Relaxed point defects in W2Se4AsGe (P-6)

Each is one defect in a periodic cell, named by the atoms that it adds and removes. Nearby atoms may have rearranged, and its site needn't be the most stable one. Unless it was free, the lattice is the bulk crystal's, which may come from another functional.

One Ge vacancy (As18Ge17Se72W36, charge -1, atomic moments summing to 0.5 μB), loosely relaxed in r2SCAN+rVV10:
143
Lattice="9.8692 5.698 0 0 11.3959 0 0 0 28.2641" pbc="T T T"
W 0.009 3.795 0.006
W 3.299 3.795 0.006
W 1.654 6.644 0.006
W 4.944 6.644 0.006
W 8.233 6.644 0.006
W 0.009 9.493 0.006
W 3.299 9.493 0.006
W 6.589 9.493 0.006
W 1.654 12.342 0.006
W 4.944 12.342 0.005
W 8.233 12.342 0.006
W 6.589 15.191 0.006
Se 0.008 1.896 1.675
Se 1.653 4.745 1.675
Se 4.943 4.745 1.675
Se 0.008 7.594 1.675
Se 3.298 7.594 1.676
Se 6.587 7.594 1.675
Se 1.653 10.443 1.675
Se 4.942 10.443 1.675
Se 8.232 10.443 1.676
Se 3.298 13.292 1.675
Se 6.587 13.292 1.675
Se 8.232 16.141 1.676
Se 3.284 3.796 4.975
Se 6.573 3.797 4.974
Se 8.218 6.648 4.975
Se 1.641 6.653 4.98
Se 4.928 6.651 4.979
Se 3.285 9.496 4.985
Se 6.57 9.497 4.98
Se 9.863 9.497 4.973
Se 1.642 12.342 4.98
Se 4.926 12.341 4.982
Se 8.221 12.347 4.975
Se 9.867 15.196 4.98
W 8.22 4.75 6.644
W 1.641 4.751 6.642
W 4.924 4.75 6.642
W 6.576 7.597 6.649
W 9.863 7.594 6.642
W 8.215 10.449 6.644
W 6.573 13.291 6.643
W 9.862 13.299 6.65
W 3.281 1.9 6.652
W 3.285 7.599 6.654
W 1.64 10.446 6.655
W 4.927 10.444 6.655
Se 1.636 0.95 8.324
Se 3.283 3.8 8.319
Se 6.572 3.797 8.295
Se 1.636 6.647 8.319
Se 4.934 6.646 8.32
Se 8.223 6.646 8.321
Se 3.284 9.495 8.331
Se 6.578 9.493 8.321
Se 9.866 9.495 8.296
Se 4.928 12.347 8.321
Se 8.22 12.347 8.319
Se 9.862 15.198 8.325
As 3.348 1.993 11.618
As 3.328 5.858 11.719
As 6.633 11.368 11.739
As 6.716 3.924 11.78
As 6.598 7.626 11.793
As 0.037 7.682 11.81
As 9.818 9.516 11.801
As 3.135 9.932 12.353
As 0.441 11.48 12.37
Ge 2.231 3.868 12.726
Ge 5.532 13.347 12.715
Ge 5.49 5.743 12.889
Ge 5.492 9.516 12.94
Ge 8.797 11.457 12.895
Ge 8.767 7.604 12.978
Ge 2.22 7.708 12.952
Ge 8.87 15.271 13.004
Ge 2.038 11.157 14.575
Ge 2.187 3.745 15.181
Ge 5.431 13.235 15.172
Ge 5.463 5.696 15.361
Ge 2.171 7.539 15.423
Ge 8.732 7.545 15.439
Ge 5.462 9.453 15.41
Ge 8.746 11.381 15.355
Ge 8.736 15.151 15.465
As 3.122 13.009 15.96
As 3.163 9.577 16.312
As 0.034 3.78 16.391
As 3.27 5.574 16.45
As 0.121 11.33 16.369
As 6.536 11.414 16.432
As 6.456 15.111 16.413
As 9.84 13.228 16.54
As 6.537 7.556 16.567
Se 1.643 0.949 19.956
Se 3.286 3.792 19.958
Se 6.579 3.799 19.976
Se 1.642 6.646 19.959
Se 4.93 6.645 19.958
Se 8.224 6.645 19.958
Se 3.287 9.494 19.965
Se 6.578 9.494 19.958
Se 9.865 9.494 19.976
Se 4.928 12.347 19.957
Se 8.221 12.344 19.959
Se 9.867 15.193 19.956
W 3.284 1.898 21.633
W 1.643 4.747 21.632
W 4.927 4.748 21.632
W 8.224 4.749 21.634
W 3.286 7.596 21.632
W 6.575 7.595 21.628
W 9.866 7.593 21.634
W 1.64 10.446 21.629
W 4.931 10.446 21.629
W 8.218 10.447 21.634
W 6.575 13.292 21.632
W 9.864 13.295 21.629
Se 3.286 3.797 23.302
Se 6.576 3.798 23.302
Se 1.641 6.647 23.3
Se 4.932 6.647 23.3
Se 8.22 6.647 23.302
Se -0.001 9.495 23.3
Se 3.287 9.496 23.3
Se 6.574 9.494 23.299
Se 9.866 9.496 23.303
Se 1.642 12.342 23.302
Se 4.931 12.343 23.3
Se 8.222 12.345 23.302
Se 0.008 1.896 26.6
Se 1.653 4.745 26.6
Se 4.943 4.745 26.6
Se 0.008 7.594 26.6
Se 3.298 7.594 26.6
Se 6.588 7.594 26.6
Se 1.653 10.443 26.6
Se 4.943 10.443 26.6
Se 8.232 10.443 26.6
Se 3.298 13.292 26.6
Se 6.588 13.292 26.6
Se 8.232 16.141 26.6

One W vacancy (As18Ge18Se72W35, charge -2), relaxed in r2SCAN+rVV10:
143
Lattice="9.8692 5.698 0 0 11.3959 0 0 0 28.2641" pbc="T T T"
W 0.013 3.795 0.079
W 3.3 3.799 0.083
W 1.656 6.644 0.081
W 4.946 6.643 0.08
W 8.236 6.645 0.08
W 0.013 9.496 0.079
W 3.301 9.498 0.08
W 6.589 9.496 0.081
W 1.654 12.343 0.081
W 4.945 12.344 0.079
W 8.233 12.344 0.08
W 6.589 15.191 0.079
Se 0.008 7.597 1.749
Se 6.589 7.596 1.749
Se 8.233 16.141 1.75
Se 0.011 1.895 1.756
Se 1.656 4.746 1.756
Se 4.943 4.746 1.755
Se 3.3 7.598 1.75
Se 1.654 10.448 1.755
Se 8.237 10.443 1.751
Se 4.945 10.451 1.756
Se 3.299 13.294 1.754
Se 6.585 13.29 1.755
Se 3.29 3.911 4.874
Se 8.16 6.619 4.912
Se 1.643 6.735 4.898
Se 4.931 6.69 4.932
Se 6.611 9.504 4.942
Se 8.245 12.32 4.942
Se 6.563 15.153 4.933
Se 9.854 15.2 4.947
Se 1.606 0.944 4.983
Se 0.088 3.747 4.988
Se 3.309 9.563 4.962
Se 4.843 12.408 5.11
W 8.186 4.741 6.602
W 4.955 4.772 6.567
W 1.752 4.878 6.573
W 9.813 7.451 6.595
W 0.002 7.596 6.608
W 3.278 7.639 6.598
W 6.579 7.608 6.609
W 1.628 10.424 6.627
W 8.258 10.429 6.611
W 5.001 10.462 6.642
W 6.603 13.248 6.631
Se 3.293 3.778 8.146
Se 0.117 3.742 8.178
Se 6.541 3.78 8.245
Se 8.171 6.613 8.299
Se 1.656 6.703 8.294
Se 4.923 6.657 8.257
Se 3.303 9.531 8.262
Se 6.639 9.477 8.3
Se 1.591 12.306 8.27
Se 4.991 12.318 8.347
Se 8.271 12.312 8.293
Se 9.838 15.184 8.276
As 3.277 1.9 11.605
As 3.281 5.697 11.628
As 6.566 7.592 11.641
As 0.002 11.385 11.611
As 6.568 11.392 11.604
As 3.28 9.48 11.707
As 9.851 9.507 11.679
As 9.864 13.294 11.664
As 6.589 15.195 11.7
Ge 2.197 3.796 12.748
Ge 8.768 7.584 12.749
Ge 5.466 13.285 12.745
Ge 5.467 5.706 12.77
Ge 2.182 7.578 12.794
Ge 5.493 9.502 12.768
Ge 2.184 11.413 12.754
Ge 8.747 11.413 12.78
Ge 8.79 15.201 12.791
Ge 2.199 3.794 15.212
Ge 5.471 5.703 15.23
Ge 8.76 7.578 15.213
Ge 5.492 9.495 15.23
Ge 2.177 11.403 15.217
Ge 8.764 11.398 15.243
Ge 5.473 13.269 15.21
Ge 2.181 7.582 15.252
Ge 8.78 15.19 15.25
As 3.284 9.498 16.325
As 9.868 9.475 16.32
As 3.283 13.288 16.349
As 6.56 15.178 16.322
As 3.285 5.68 16.37
As 9.866 5.699 16.37
As 6.575 7.59 16.362
As 6.571 11.389 16.372
As 9.861 13.286 16.391
Se 1.638 0.953 20.029
Se 3.283 3.801 20.029
Se 6.573 3.802 20.041
Se 1.637 6.651 20.03
Se 4.928 6.651 20.029
Se 8.216 6.651 20.03
Se 3.283 9.5 20.042
Se 6.572 9.499 20.03
Se 9.862 9.5 20.041
Se 4.927 12.349 20.03
Se 8.217 12.349 20.03
Se 9.862 15.198 20.029
W 3.281 1.903 21.701
W 1.638 4.753 21.704
W 4.924 4.753 21.703
W 8.218 4.753 21.704
W 3.282 7.599 21.704
W 6.57 7.601 21.702
W 9.861 7.599 21.704
W 1.635 10.451 21.704
W 4.928 10.451 21.704
W 8.214 10.451 21.704
W 6.571 13.297 21.704
W 9.861 13.299 21.701
Se 1.638 0.953 23.374
Se 3.282 3.802 23.374
Se 6.572 3.802 23.375
Se 1.637 6.651 23.374
Se 4.928 6.651 23.375
Se 8.216 6.652 23.374
Se 3.282 9.5 23.375
Se 6.572 9.499 23.375
Se 9.862 9.5 23.375
Se 4.926 12.349 23.374
Se 8.218 12.349 23.374
Se 9.862 15.197 23.375
Se 0.01 1.897 26.676
Se 1.656 4.747 26.676
Se 4.944 4.746 26.676
Se 0.01 7.595 26.677
Se 3.3 7.596 26.678
Se 6.589 7.596 26.677
Se 1.656 10.446 26.675
Se 4.944 10.445 26.676
Se 8.235 10.444 26.678
Se 3.298 13.295 26.677
Se 6.589 13.293 26.675
Se 8.234 16.142 26.677

One W vacancy (As18Ge18Se72W35, charge -1, atomic moments summing to 0.9 μB), loosely relaxed in r2SCAN+rVV10:
143
Lattice="9.8692 5.698 0 0 11.3959 0 0 0 28.2641" pbc="T T T"
W 0.012 3.797 0.068
W 3.3 3.8 0.072
W 1.655 6.648 0.069
W 4.945 6.647 0.069
W 8.236 6.648 0.069
W 0.012 9.498 0.069
W 3.301 9.5 0.069
W 6.588 9.498 0.07
W 1.654 12.345 0.071
W 4.944 12.346 0.069
W 8.233 12.346 0.07
W 6.589 15.193 0.068
Se 0.01 1.898 1.741
Se 1.655 4.749 1.741
Se 4.944 4.748 1.739
Se 0.009 7.599 1.736
Se 3.3 7.601 1.737
Se 6.589 7.599 1.736
Se 1.655 10.449 1.741
Se 8.235 10.446 1.737
Se 4.944 10.452 1.742
Se 3.299 13.296 1.741
Se 6.585 13.293 1.742
Se 8.233 16.144 1.736
Se 3.29 3.922 4.838
Se 0.06 3.76 4.941
Se 8.164 6.622 4.909
Se 1.644 6.735 4.898
Se 4.928 6.696 4.918
Se 6.6 9.514 4.936
Se 8.246 12.322 4.931
Se 6.556 15.159 4.941
Se 9.847 15.192 4.94
Se 1.6 0.933 4.959
Se 3.304 9.58 4.983
Se 4.845 12.431 5.109
W 1.731 4.839 6.531
W 8.192 4.738 6.597
W 4.936 4.79 6.572
W 9.823 7.487 6.57
W 3.286 7.635 6.595
W 6.577 7.61 6.6
W 1.593 10.438 6.631
W 8.259 10.43 6.599
W 6.614 13.242 6.624
W 9.868 13.288 6.605
W 5.015 10.473 6.661
Se 3.321 3.726 8.11
Se 0.111 3.749 8.172
Se 6.54 3.781 8.236
Se 8.188 6.625 8.278
Se 1.663 6.666 8.269
Se 4.929 6.669 8.259
Se 3.297 9.534 8.258
Se 6.652 9.471 8.299
Se 1.598 12.31 8.257
Se 8.27 12.306 8.293
Se 9.827 15.17 8.281
Se 5.019 12.297 8.376
As 3.278 1.896 11.633
As 6.576 11.387 11.639
As 9.865 17.082 11.648
As 3.281 5.689 11.651
As 6.566 7.589 11.659
As 3.281 9.483 11.719
As 9.856 9.499 11.699
As 9.864 13.288 11.674
As 6.58 15.191 11.712
Ge 2.198 3.791 12.777
Ge 5.467 5.703 12.789
Ge 2.183 7.577 12.802
Ge 8.762 7.586 12.776
Ge 5.492 9.496 12.788
Ge 2.184 11.41 12.779
Ge 8.756 11.405 12.799
Ge 5.468 13.281 12.769
Ge 8.783 15.192 12.801
Ge 2.198 3.796 15.237
Ge 5.469 5.702 15.247
Ge 8.762 7.58 15.238
Ge 5.49 9.492 15.247
Ge 2.179 11.399 15.24
Ge 5.473 13.274 15.231
Ge 2.182 7.579 15.259
Ge 8.764 11.4 15.257
Ge 8.78 15.189 15.258
As 3.283 9.491 16.34
As 9.865 9.481 16.338
As 6.566 15.181 16.335
As 3.285 5.683 16.386
As 6.574 7.588 16.376
As 6.57 11.389 16.381
As 3.283 13.287 16.366
As 9.862 13.287 16.395
As 9.865 17.09 16.383
Se 1.638 0.953 20.032
Se 3.283 3.801 20.032
Se 6.573 3.802 20.044
Se 1.638 6.651 20.032
Se 4.928 6.651 20.032
Se 8.217 6.651 20.032
Se 3.283 9.5 20.044
Se 6.573 9.499 20.032
Se 9.862 9.5 20.044
Se 4.927 12.349 20.032
Se 8.218 12.349 20.032
Se 9.863 15.197 20.032
W 3.282 1.903 21.703
W 1.639 4.753 21.705
W 4.925 4.753 21.705
W 8.218 4.753 21.705
W 3.282 7.599 21.705
W 6.571 7.601 21.703
W 9.862 7.599 21.705
W 1.635 10.451 21.705
W 4.928 10.451 21.705
W 8.215 10.451 21.705
W 6.572 13.297 21.705
W 9.861 13.299 21.703
Se 1.639 0.953 23.375
Se 3.283 3.801 23.375
Se 6.572 3.802 23.375
Se 1.637 6.651 23.375
Se 4.928 6.651 23.375
Se 8.217 6.652 23.375
Se 3.283 9.5 23.375
Se 6.573 9.499 23.375
Se 9.862 9.5 23.375
Se 4.927 12.349 23.375
Se 8.218 12.349 23.375
Se 9.862 15.197 23.375
Se 0.01 1.899 26.665
Se 1.655 4.749 26.666
Se 4.943 4.748 26.665
Se 0.009 7.598 26.667
Se 3.299 7.598 26.667
Se 6.589 7.598 26.666
Se 1.655 10.448 26.665
Se 4.944 10.448 26.665
Se 8.234 10.446 26.667
Se 3.298 13.297 26.667
Se 6.588 13.295 26.665
Se 8.234 16.144 26.666

One As vacancy (As17Ge18Se72W36, charge -1), relaxed in r2SCAN+rVV10:
143
Lattice="9.8692 5.698 0 0 11.3959 0 0 0 28.2641" pbc="T T T"
W 0.013 3.797 0.019
W 3.302 3.797 0.019
W 1.658 6.646 0.019
W 4.947 6.646 0.02
W 8.237 6.646 0.019
W 0.013 9.495 0.02
W 3.302 9.495 0.02
W 6.592 9.495 0.019
W 1.658 12.344 0.019
W 4.947 12.344 0.02
W 8.237 12.344 0.019
W 6.592 15.193 0.02
Se 0.012 1.898 1.689
Se 1.656 4.747 1.689
Se 4.946 4.747 1.689
Se 0.012 7.596 1.689
Se 3.301 7.596 1.689
Se 6.591 7.596 1.689
Se 1.656 10.445 1.689
Se 4.946 10.445 1.689
Se 8.236 10.445 1.689
Se 3.301 13.294 1.689
Se 6.591 13.294 1.689
Se 8.236 16.143 1.689
Se 1.639 0.959 4.959
Se 3.283 3.807 4.96
Se 6.577 3.807 4.954
Se 1.642 6.65 4.963
Se 4.933 6.656 4.957
Se 8.224 6.658 4.962
Se 3.287 9.503 4.955
Se 6.583 9.502 4.96
Se 9.868 9.503 4.97
Se 8.226 12.347 4.96
Se 4.932 12.353 4.951
Se 9.868 15.199 4.956
W 3.287 1.906 6.624
W 1.642 4.755 6.638
W 4.928 4.757 6.624
W 8.225 4.757 6.623
W 3.287 7.601 6.626
W 6.575 7.605 6.63
W 9.867 7.604 6.637
W 1.638 10.456 6.624
W 4.936 10.456 6.62
W 8.222 10.453 6.636
W 6.577 13.299 6.62
W 9.866 13.303 6.63
Se 1.649 0.956 8.302
Se 3.292 3.8 8.301
Se 6.578 3.804 8.275
Se 1.643 6.658 8.304
Se 4.933 6.654 8.303
Se 8.22 6.652 8.301
Se 3.29 9.507 8.275
Se 6.575 9.503 8.302
Se 9.867 9.503 8.316
Se 4.934 12.353 8.294
Se 8.221 12.356 8.301
Se 9.868 15.201 8.302
As 0.028 0.132 11.74
As 6.713 7.697 11.738
As 3.155 5.564 11.755
As 3.245 9.387 11.755
As 6.499 11.434 11.752
As 3.357 13.234 11.755
As 9.812 13.162 11.755
As 6.576 15.181 11.767
Ge 1.91 3.533 12.818
Ge 5.476 5.715 12.802
Ge 9.074 8.027 12.813
Ge 5.453 9.503 12.818
Ge 8.729 11.034 12.764
Ge 2.224 11.346 12.818
Ge 8.794 15.206 12.814
Ge 2.124 7.489 12.852
Ge 5.488 13.301 12.926
Ge 8.752 11.393 15.245
Ge 2.19 3.768 15.29
Ge 5.493 5.718 15.26
Ge 2.164 7.554 15.308
Ge 8.841 7.708 15.269
Ge 5.472 9.509 15.285
Ge 2.217 11.383 15.29
Ge 8.787 15.217 15.271
Ge 5.485 13.302 15.37
As 0.002 0.045 16.361
As 6.598 3.837 16.401
As 3.313 5.672 16.406
As 6.619 7.613 16.355
As 3.276 9.455 16.394
As 6.582 11.378 16.445
As 9.831 13.298 16.41
As 0.02 3.863 16.48
As 3.279 13.274 16.461
Se 1.639 0.951 20.002
Se 3.284 3.799 20.001
Se 6.574 3.8 20.017
Se 1.639 6.65 19.999
Se 8.219 6.65 20.002
Se 4.931 6.65 20
Se 3.284 9.5 20.016
Se 6.574 9.497 20.002
Se 9.863 9.497 20.022
Se 4.929 12.347 20.003
Se 8.219 12.347 20.001
Se 9.864 15.196 20
W 3.283 1.902 21.674
W 1.64 4.752 21.677
W 4.926 4.752 21.675
W 8.22 4.751 21.676
W 3.284 7.598 21.675
W 6.573 7.599 21.674
W 9.863 7.596 21.679
W 1.636 10.449 21.677
W 4.93 10.449 21.677
W 8.215 10.449 21.677
W 6.573 13.295 21.677
W 9.862 13.298 21.672
Se 1.641 0.951 23.346
Se 3.284 3.8 23.344
Se 6.573 3.801 23.344
Se 4.929 6.65 23.344
Se 8.218 6.649 23.345
Se 1.639 6.651 23.343
Se 3.284 9.498 23.345
Se 6.574 9.497 23.345
Se 9.864 9.499 23.347
Se 4.928 12.348 23.344
Se 8.22 12.348 23.344
Se 9.863 15.195 23.344
Se 0.012 1.898 26.614
Se 1.657 4.747 26.614
Se 4.946 4.747 26.614
Se 0.012 7.596 26.614
Se 3.301 7.596 26.614
Se 6.591 7.596 26.614
Se 1.656 10.445 26.614
Se 4.946 10.445 26.614
Se 8.236 10.445 26.614
Se 3.301 13.294 26.614
Se 6.591 13.294 26.614
Se 8.236 16.143 26.614

One interstitial Ge atom (As18Ge19Se72W36, charge +2), relaxed in r2SCAN+rVV10:
145
Lattice="9.8692 5.698 0 0 11.3959 0 0 0 28.2641" pbc="T T T"
Se 3.043 1.861 1.639
Se 1.398 4.711 1.638
Se 4.688 4.71 1.639
Se 7.978 4.71 1.639
Se 3.043 7.559 1.638
Se 6.333 7.559 1.638
Se 9.623 7.559 1.638
Se 1.399 10.409 1.638
Se 4.688 10.408 1.639
Se 7.978 10.408 1.638
Se 6.333 13.257 1.639
Se 9.623 13.257 1.638
Se 1.328 0.961 4.84
Se 2.958 3.809 4.831
Se 6.256 3.811 4.842
Se 1.324 6.654 4.842
Se 4.614 6.657 4.837
Se 7.91 6.652 4.837
Se 2.971 9.502 4.841
Se 6.262 9.493 4.835
Se 9.543 9.503 4.842
Se 4.613 12.346 4.846
Se 7.911 12.352 4.844
Se 9.561 15.204 4.834
W 2.961 1.926 6.51
W 1.316 4.756 6.517
W 4.586 4.761 6.506
W 7.926 4.755 6.504
W 2.968 7.604 6.512
W 6.263 7.597 6.514
W 9.548 7.604 6.512
W 4.624 10.43 6.511
W 7.89 10.442 6.511
W 1.328 10.459 6.515
W 6.261 13.302 6.496
W 9.559 13.319 6.512
Se 6.249 3.833 8.15
Se 1.327 0.966 8.179
Se 2.956 3.815 8.194
Se 7.912 6.646 8.179
Se 1.329 6.654 8.181
Se 4.614 6.66 8.178
Se 2.966 9.499 8.18
Se 6.261 9.486 8.194
Se 9.538 9.5 8.18
Se 4.602 12.337 8.163
Se 7.921 12.353 8.171
Se 9.561 15.211 8.193
Ge 6.204 13.351 10.183
As 0.72 3.869 11.833
As 4.013 5.794 11.826
As 0.727 7.682 11.815
As 7.318 7.683 11.835
As 4.021 9.584 11.822
As 0.721 11.497 11.839
As 7.274 15.218 12.048
As 7.253 11.553 12.074
As 4.114 13.393 12.061
Ge 2.898 3.947 12.987
Ge 6.174 5.833 13
Ge 2.916 7.697 12.95
Ge 9.497 7.688 12.998
Ge 6.177 9.54 12.995
Ge 2.912 11.444 12.988
Ge 9.556 11.489 12.992
Ge 9.561 15.273 12.986
Ge 6.222 13.398 13.355
Ge 2.93 3.906 15.443
Ge 2.921 7.705 15.426
Ge 6.215 9.595 15.448
Ge 9.507 15.296 15.442
Ge 6.206 5.795 15.475
Ge 9.499 7.696 15.459
Ge 2.927 11.503 15.462
Ge 9.508 11.503 15.466
Ge 6.211 13.394 15.781
As 0.744 3.896 16.555
As 3.997 5.805 16.563
As 0.737 7.707 16.564
As 7.297 7.699 16.566
As 4.025 9.59 16.553
As 0.729 11.482 16.554
As 7.357 11.405 16.657
As 3.918 13.411 16.664
As 7.368 15.364 16.659
Se 1.479 0.895 19.996
Se 3.114 3.739 19.989
Se 6.391 3.732 20.004
Se 1.476 6.576 19.994
Se 4.769 6.592 19.997
Se 8.056 6.576 19.992
Se 3.105 9.431 20
Se 6.403 9.434 19.988
Se 9.683 9.431 19.999
Se 4.767 12.273 19.994
Se 8.059 12.294 19.999
Se 9.695 15.132 19.988
W 3.121 1.839 21.659
W 1.466 4.681 21.66
W 4.753 4.691 21.663
W 8.047 4.681 21.659
W 3.115 7.532 21.662
W 6.411 7.536 21.659
W 9.694 7.532 21.661
W 1.464 10.388 21.66
W 4.757 10.378 21.66
W 8.043 10.388 21.659
W 6.404 13.23 21.664
W 9.701 13.236 21.661
Se 1.474 0.891 23.329
Se 3.113 3.735 23.33
Se 6.4 3.736 23.33
Se 1.473 6.581 23.33
Se 4.764 6.589 23.33
Se 8.052 6.58 23.329
Se 3.11 9.433 23.329
Se 6.404 9.433 23.329
Se 9.689 9.433 23.328
Se 4.76 12.278 23.33
Se 8.054 12.285 23.33
Se 9.693 15.133 23.33
Se 3.046 1.86 26.569
Se 1.4 4.709 26.569
Se 4.69 4.709 26.569
Se 7.98 4.709 26.569
Se 3.045 7.558 26.569
Se 6.335 7.558 26.569
Se 9.625 7.558 26.569
Se 1.401 10.408 26.569
Se 4.69 10.407 26.569
Se 7.98 10.408 26.569
Se 6.335 13.256 26.569
Se 9.625 13.257 26.569
W 1.401 0.911 28.237
W 3.045 3.76 28.237
W 6.335 3.759 28.237
W 1.4 6.609 28.236
W 4.69 6.609 28.237
W 7.98 6.609 28.237
W 3.046 9.458 28.237
W 6.335 9.458 28.237
W 9.624 9.458 28.236
W 4.691 12.307 28.237
W 7.98 12.307 28.237
W 9.625 15.156 28.237

One interstitial Ge atom (As18Ge19Se72W36, charge -2), loosely relaxed in r2SCAN+rVV10:
145
Lattice="9.8692 5.698 0 0 11.3959 0 0 0 28.2641" pbc="T T T"
Se 0.044 1.873 1.598
Se 1.689 4.722 1.601
Se 4.978 4.722 1.603
Se 0.043 7.571 1.599
Se 3.333 7.572 1.598
Se 6.625 7.572 1.599
Se 1.689 10.419 1.598
Se 4.978 10.419 1.598
Se 8.268 10.42 1.599
Se 3.334 13.269 1.602
Se 6.624 13.268 1.598
Se 8.27 16.12 1.599
Se 5.032 6.675 4.722
Se 1.711 12.304 4.744
Se 5.062 12.301 4.737
Se 6.726 15.148 4.716
Se 0.076 3.763 4.754
Se 3.381 3.769 4.79
Se 1.745 6.648 4.753
Se 8.322 6.629 4.767
Se 0.114 9.464 4.766
Se 3.389 9.483 4.777
Se 6.685 9.481 4.769
Se 8.34 12.312 4.781
W 0.098 1.878 6.433
W 1.692 4.756 6.415
W 5.107 4.762 6.352
W 0.115 7.579 6.441
W 3.391 7.576 6.427
W 6.669 7.583 6.425
W 1.737 10.427 6.439
W 5.047 10.428 6.433
W 8.327 10.41 6.442
W 3.394 13.196 6.391
W 6.682 13.272 6.418
W 8.337 16.111 6.414
Ge 3.413 3.769 7.921
Se 0.117 3.771 8.111
Se 1.759 6.614 8.113
Se 5.037 6.6 8.079
Se 8.32 6.619 8.091
Se 0.098 9.476 8.112
Se 3.397 9.472 8.099
Se 6.679 9.469 8.113
Se 1.755 12.333 8.106
Se 5.031 12.332 8.096
Se 8.323 12.326 8.101
Se 6.682 15.185 8.062
Se 4.089 3.847 10.086
As 3.12 1.955 11.812
As 3.073 5.84 11.893
As 6.432 7.656 11.898
As 9.7 9.546 11.941
As 6.427 11.45 11.888
As 6.519 3.86 11.961
As 9.763 5.712 11.988
As 3.068 9.574 12.023
As 9.75 13.388 11.983
Ge 2.06 3.867 12.972
Ge 5.304 5.767 12.972
Ge 8.624 7.622 13.034
Ge 5.316 9.558 13.008
Ge 8.619 11.481 13.021
Ge 5.314 13.363 12.963
Ge 8.66 15.262 13.144
Ge 2.045 7.676 13.181
Ge 2.052 11.499 13.174
Ge 2.051 3.839 15.438
Ge 5.307 5.778 15.434
Ge 5.297 13.337 15.431
Ge 8.619 7.627 15.496
Ge 5.334 9.554 15.472
Ge 8.617 11.472 15.48
Ge 2.003 7.686 15.612
Ge 1.994 11.398 15.608
Ge 8.636 15.245 15.59
As 6.37 3.856 16.544
As 9.718 9.55 16.545
As 3.128 1.948 16.61
As 3.136 5.727 16.6
As 6.417 7.647 16.596
As 6.42 11.458 16.58
As 9.668 5.764 16.737
As 3.194 9.539 16.689
As 9.675 13.321 16.725
Se 3.279 3.784 20.03
Se 1.63 6.636 20.033
Se 4.921 6.634 20.031
Se 8.204 6.639 20.037
Se 6.566 9.483 20.031
Se 1.633 12.329 20.034
Se 4.917 12.332 20.033
Se 8.21 12.328 20.033
Se 6.574 15.179 20.048
Se 9.861 15.181 20.034
Se 3.279 9.482 20.068
Se 9.859 9.481 20.051
W 1.636 4.736 21.704
W 4.922 4.735 21.702
W 3.277 7.578 21.711
W 6.562 7.586 21.705
W 9.856 7.581 21.705
W 1.63 10.435 21.713
W 4.926 10.435 21.71
W 8.21 10.432 21.706
W 3.275 13.283 21.702
W 6.566 13.278 21.705
W 9.853 13.281 21.702
W 8.215 16.133 21.705
Se 3.28 3.785 23.369
Se 1.629 6.633 23.371
Se 4.924 6.63 23.373
Se 8.21 6.635 23.371
Se 3.279 9.481 23.378
Se 6.569 9.482 23.374
Se 9.859 9.482 23.371
Se 1.633 12.334 23.374
Se 4.921 12.335 23.372
Se 8.212 12.331 23.371
Se 6.569 15.18 23.369
Se 9.856 15.179 23.373
Se 0.043 1.874 26.53
Se 1.688 4.722 26.531
Se 4.977 4.722 26.533
Se 0.043 7.571 26.53
Se 3.332 7.57 26.531
Se 6.621 7.571 26.531
Se 1.686 10.421 26.53
Se 4.977 10.421 26.53
Se 8.267 10.42 26.53
Se 3.332 13.27 26.532
Se 6.621 13.27 26.531
Se 8.266 16.118 26.531
W 0.044 3.773 28.196
W 3.334 3.772 28.198
W 1.688 6.621 28.196
W 4.979 6.621 28.197
W 8.269 6.622 28.194
W 0.044 9.47 28.195
W 3.333 9.47 28.194
W 6.623 9.47 28.195
W 1.689 12.319 28.196
W 4.978 12.319 28.196
W 8.268 12.319 28.195
W 6.623 15.169 28.197
